Relaxed surfaces of Zr2SiAlTe2 (P-4m2)

Miller indices refer to the conventional cell with roughly a = 3.8 Å, c = 8.8 Å. A slab's termination, or an adsorbate's site, needn't be the most stable one. Unless it was free, the lattice is the bulk crystal's, which may come from another functional.

A (001) slab (2 Al, 2 Si, 4 Te and 4 Zr atoms), relaxed in r2SCAN:
12
Lattice="3.8417 0 0 0 3.8417 0 0 0 30.396" pbc="T T F"
Te 0 1.921 7.36
Zr 1.921 0 8.564
Si 0 0 10.772
Al 1.921 1.921 10.772
Zr 0 1.921 12.974
Te 1.921 0 14.078
Te 0 1.921 16.318
Zr 1.921 0 17.422
Si 0 0 19.624
Al 1.921 1.921 19.624
Zr 0 1.921 21.832
Te 1.921 0 23.036

A (110) slab (10 Al, 10 Si, 20 Te and 20 Zr atoms), relaxed in r2SCAN:
60
Lattice="5.433 0 0 0 17.6314 0 0 0 28.5826" pbc="T T F"
Al 2.717 0 7.913
Si 0 0 8.024
Te 3.957 2.937 8.451
Te 1.223 5.8 8.495
Te 4.211 11.831 8.495
Te 1.476 14.695 8.451
Zr 1.242 2.132 8.98
Zr 4.191 15.499 8.98
Zr 3.929 6.667 9.067
Zr 1.504 10.965 9.067
Si 2.717 8.816 10.207
Al 0 8.816 10.329
Si 2.717 0 10.448
Al 0 0 10.506
Te 4.032 5.434 11.526
Zr 1.325 6.582 11.533
Zr 4.108 11.049 11.533
Te 1.401 12.197 11.526
Zr 4.029 2.232 11.572
Te 1.31 3.338 11.561
Te 4.123 14.293 11.561
Zr 1.404 15.4 11.572
Si 0 8.816 12.904
Al 2.717 8.816 12.874
Al 2.717 0 13.042
Si 0 0 13.074
Zr 1.326 2.214 14.314
Te 4.04 3.314 14.312
Te 1.323 5.502 14.27
Zr 4.043 6.602 14.269
Zr 1.39 11.029 14.269
Te 4.11 12.13 14.27
Te 1.393 14.317 14.312
Zr 4.107 15.418 14.314
Al 0 8.816 15.541
Si 2.717 8.816 15.508
Al 0 0 15.709
Si 2.717 0 15.679
Zr 4.042 2.233 17.049
Te 4.027 5.478 17.022
Zr 1.312 6.584 17.01
Zr 4.121 11.047 17.01
Te 1.406 12.154 17.022
Zr 1.391 15.398 17.049
Te 1.315 3.382 17.056
Te 4.118 14.25 17.056
Si 0 8.816 18.135
Al 2.717 8.816 18.076
Al 2.717 0 18.253
Si 0 0 18.376
Zr 1.213 2.149 19.515
Zr 4.22 15.482 19.515
Zr 3.959 6.684 19.603
Zr 1.474 10.948 19.603
Te 3.939 3.016 20.088
Te 1.241 5.879 20.131
Te 4.192 11.752 20.131
Te 1.494 14.616 20.088
Si 2.717 8.816 20.559
Al 0 8.816 20.669

A (101) slab (8 Al, 8 Si, 16 Te and 16 Zr atoms), relaxed in r2SCAN with the first 20 atoms held:
48
Lattice="7.6835 0 0 0 9.6164 0 0 0 29.0874" pbc="T T F"
Zr 1.921 8.559 12.345
Zr 5.763 8.559 12.345
Zr 0 3.768 12.353
Zr 3.842 3.768 12.353
Al 1.921 5.779 13.229
Al 5.763 5.779 13.229
Te 1.921 1.996 13.676
Te 5.763 1.996 13.676
Te 0 8.796 14.544
Te 3.842 8.796 14.544
Si 0 5.012 14.99
Si 3.842 5.012 14.99
Zr 0 2.233 15.874
Zr 3.842 2.233 15.874
Zr 1.921 7.024 15.867
Zr 5.763 7.024 15.867
Al 1.921 4.245 16.751
Al 5.763 4.245 16.751
Te 1.921 0.461 17.198
Te 5.763 0.461 17.198
Te 0 2.113 7.208
Si 3.842 8.046 8.23
Si 0 7.952 8.285
Zr 1.791 0.396 8.816
Zr 5.893 0.396 8.816
Zr 0 5.279 8.939
Zr 3.842 5.422 9.018
Al 1.907 7.29 9.786
Al 5.776 7.29 9.786
Te 1.975 3.467 9.981
Te 5.708 3.467 9.981
Te 3.842 0.716 10.913
Te 0 0.749 11.028
Si 0 6.502 11.514
Si 3.842 6.532 11.53
Te 3.842 7.328 18.061
Te 0 7.308 18.15
Si 3.842 3.631 18.282
Si 0 3.536 18.771
Zr 2.026 5.549 19.347
Zr 5.657 5.549 19.347
Zr 3.842 0.381 19.48
Zr 0 0.523 19.485
Al 2.186 2.715 19.964
Al 5.497 2.715 19.964
Te 1.894 8.397 20.941
Te 5.789 8.397 20.941
Te 3.842 4.571 21.546

A (111) slab (5 Al, 5 Si, 10 Te and 10 Zr atoms), relaxed in r2SCAN:
30
Lattice="5.433 0 0 2.7165 9.2247 0 0 0 26.6878" pbc="T T F"
Te 4.164 2.485 7.343
Zr 1.454 1.594 7.741
Te 6.883 5.192 8.187
Si 5.226 8.439 8.335
Al 2.672 8.29 8.446
Zr 4.15 5.895 8.909
Zr 4.028 0.914 10.045
Te 1.346 2.064 10.452
Al 5.414 7.63 10.814
Si 2.729 7.587 10.863
Te 4.076 4.024 11.012
Zr 6.79 5.129 11.344
Zr 1.346 0.119 12.741
Te 4.065 1.154 13.009
Al 2.696 6.825 13.344
Si 5.421 6.825 13.344
Te 1.349 3.271 13.679
Zr 4.063 4.306 13.947
Zr 6.79 8.521 15.344
Te 1.36 0.401 15.676
Si 2.729 6.063 15.825
Al 5.414 6.02 15.874
Te 4.063 2.361 16.236
Zr 1.311 3.511 16.643
Zr 4.15 7.754 17.779
Al 2.672 5.36 18.242
Si 5.226 5.21 18.353
Te 6.883 8.457 18.501
Zr 4.17 2.831 18.946
Te 1.448 1.94 19.345

A (113) slab (6 Al, 6 Si, 12 Te and 12 Zr atoms), relaxed in r2SCAN:
36
Lattice="5.433 0 0 2.7165 12.0055 0 0 0 27.4458" pbc="T T F"
Te 1.514 3.867 7.511
Zr 4.189 3.904 8.514
Te 6.872 9.322 8.86
Al 2.564 6.234 9.042
Si 5.179 6.353 9.138
Te 4.125 1.2 9.33
Zr 4.125 8.791 9.402
Zr 1.404 2.211 10.213
Si 2.743 4.563 10.96
Al 5.428 4.573 10.974
Te 4.118 11.419 11.195
Zr 6.716 7.138 11.328
Te 4.027 7.988 12.071
Zr 4.099 0.305 12.154
Al 2.7 2.757 12.795
Si 5.438 2.761 12.796
Te 6.765 9.626 13.285
Zr 4.041 5.299 13.385
Zr 4.041 10.433 14.061
Te 6.765 6.106 14.161
Si 2.721 0.966 14.649
Al 5.416 0.97 14.651
Zr 1.383 3.422 15.292
Te 4.027 7.744 15.375
Zr 6.716 8.594 16.118
Te 4.118 4.313 16.251
Si 2.743 11.169 16.486
Al 5.428 11.159 16.472
Zr 4.121 1.516 17.233
Zr 4.125 6.941 18.043
Te 1.409 2.527 18.116
Si 5.179 9.38 18.308
Al 2.564 9.498 18.404
Te 6.872 6.411 18.586
Zr 4.189 11.828 18.932
Te 6.947 11.865 19.935

A (112) slab (5 Al, 5 Si, 10 Te and 10 Zr atoms), relaxed in r2SCAN:
30
Lattice="5.433 0 0 0 10.3554 0 0 0 25.3902" pbc="T T F"
Te 1.512 4.632 7.332
Te 1.404 0.337 7.876
Zr 4.193 4.986 8.256
Zr 4.111 9.952 8.282
Al 2.585 7.34 8.366
Si 5.196 7.516 8.385
Te 4.122 2.485 9.603
Zr 1.393 3.572 10.296
Zr 1.298 8.691 10.433
Al 0.01 6.086 10.543
Si 2.761 6.058 10.543
Te 4.04 9.643 11.047
Te 1.35 1.137 11.96
Zr 4.062 2.072 12.582
Si 0.015 4.654 12.695
Al 2.685 4.654 12.695
Zr 4.062 7.237 12.808
Te 1.35 8.172 13.43
Te 4.04 10.021 14.343
Al 0.01 3.223 14.847
Si 2.761 3.251 14.847
Zr 1.298 0.618 14.957
Zr 1.393 5.737 15.094
Te 4.122 6.824 15.787
Si 5.196 1.793 17.005
Al 2.585 1.968 17.024
Zr 4.193 4.323 17.135
Zr 4.111 9.713 17.108
Te 1.404 8.972 17.515
Te 1.512 4.676 18.058

A (110) slab (5 Al, 5 Si, 10 Te and 10 Zr atoms), relaxed in r2SCAN with the first 12 atoms held:
30
Lattice="5.433 0 0 0 8.8157 0 0 0 27.2243" pbc="T T F"
Zr 4.075 2.194 11.575
Te 1.358 3.29 11.575
Te 4.075 5.526 11.575
Zr 1.358 6.621 11.575
Si 0 0 12.933
Al 2.717 0 12.933
Zr 1.358 2.194 14.291
Te 4.075 3.29 14.291
Te 1.358 5.526 14.291
Zr 4.075 6.621 14.291
Al 0 0 15.65
Si 2.717 0 15.65
Al 2.717 0 7.821
Si 0 0 7.959
Te 4.001 2.978 8.491
Te 1.432 5.838 8.491
Zr 1.274 2.113 8.969
Zr 4.159 6.703 8.969
Al 0 0 10.423
Si 2.717 0 10.368
Zr 4.07 2.225 17.027
Te 1.353 3.366 17.025
Te 4.08 5.449 17.025
Zr 1.363 6.591 17.027
Al 2.717 0 18.219
Si 0 0 18.326
Zr 1.259 2.149 19.494
Zr 4.174 6.666 19.494
Te 4 2.932 20.101
Te 1.433 5.884 20.101

A (310) slab (18 Al, 18 Si, 36 Te and 36 Zr atoms), relaxed in r2SCAN:
108
Lattice="12.1486 0 0 0 17.6314 0 0 0 25.9338" pbc="T T F"
Te 10.681 2.319 7.737
Te 4.45 5.593 7.729
Te 10.241 12.279 7.803
Te 4.119 15.289 7.808
Al 5.853 0.164 7.94
Si 11.798 17.494 7.922
Zr 4.342 2.529 8.302
Zr 10.257 7.058 8.252
Al 2.948 0.044 8.436
Zr 10.253 15.284 8.398
Al 0.795 8.459 8.659
Te 0.606 5.751 8.799
Si 8.452 8.844 8.829
Te 6.914 2.89 9.029
Si 8.429 17.337 9.011
Te 6.511 12.213 9.12
Zr 6.718 6.724 9.271
Te 0.646 14.518 9.263
Zr 0.745 1.792 9.442
Zr 0.342 11.391 9.408
Zr 3.098 9.8 9.512
Zr 6.524 15.45 9.552
Al 10.726 9.075 10.023
Te 9.134 5.417 10.223
Si 5.209 8.675 10.169
Si 4.876 0.042 10.269
Zr 3.048 6.688 10.262
Al 10.946 17.436 10.252
Zr 8.96 11.259 10.425
Te 2.985 12.423 10.413
Zr 9.209 2.054 10.485
Te 2.989 3.316 10.543
Te 8.979 14.294 10.687
Zr 3.027 15.57 10.672
Si 1.127 8.949 11.146
Al 7.456 8.903 11.168
Al 7.298 17.594 11.297
Si 1.197 17.56 11.406
Te 5.518 5.471 11.545
Zr 11.551 6.685 11.521
Te 11.597 3.28 11.631
Zr 5.53 2.269 11.723
Zr 5.443 11.122 11.712
Te 11.438 12.243 11.834
Te 5.376 14.324 11.935
Zr 11.524 15.322 11.941
Al 3.667 8.821 12.27
Si 9.75 8.877 12.352
Al 3.638 0.091 12.498
Si 9.7 17.602 12.473
Te 1.815 5.583 12.773
Zr 7.968 6.582 12.792
Zr 1.833 11.096 12.849
Te 7.976 3.336 12.883
Zr 1.811 2.281 13.084
Te 7.818 12.152 13.051
Zr 7.825 15.398 13.141
Te 1.83 14.398 13.161
Al 0.006 8.906 13.435
Si 6.093 8.786 13.46
Si 6.043 0.061 13.582
Al 12.127 0.006 13.664
Te 10.417 5.508 13.999
Zr 4.269 6.507 13.993
Te 4.356 3.427 14.1
Zr 10.35 2.306 14.222
Zr 10.263 11.085 14.211
Te 4.197 12.096 14.303
Te 10.276 14.286 14.389
Zr 4.242 15.501 14.413
Si 2.448 8.745 14.528
Al 8.496 8.779 14.637
Si 2.518 0.133 14.788
Al 8.337 0.088 14.766
Te 6.814 5.478 15.247
Zr 0.617 6.754 15.262
Zr 6.585 10.869 15.449
Te 0.655 12.131 15.39
Zr 6.834 2.443 15.509
Te 0.66 3.608 15.521
Al 4.847 8.62 15.682
Si 10.917 8.858 15.664
Te 6.659 14.232 15.711
Zr 0.597 15.504 15.672
Si 10.584 17.491 15.765
Al 5.067 0.259 15.911
Zr 0.547 0.984 16.422
Zr 9.269 6.634 16.382
Zr 3.303 2.576 16.525
Zr 2.9 10.608 16.492
Te 2.998 5.702 16.671
Zr 9.075 15.539 16.662
Te 9.282 3.397 16.813
Si 7.364 8.521 16.923
Te 8.88 11.705 16.905
Si 7.342 0.029 17.105
Te 3.039 14.566 17.135
Al 2.85 17.275 17.274
Zr 5.54 6.469 17.536
Al 0.697 8.859 17.498
Zr 11.451 11.345 17.632
Zr 5.536 15.873 17.682
Si 3.996 8.679 18.011
Al 9.94 8.98 17.994
Te 5.552 3.463 18.131
Te 11.674 6.474 18.125
Te 5.112 11.135 18.196
Te 11.343 14.409 18.204
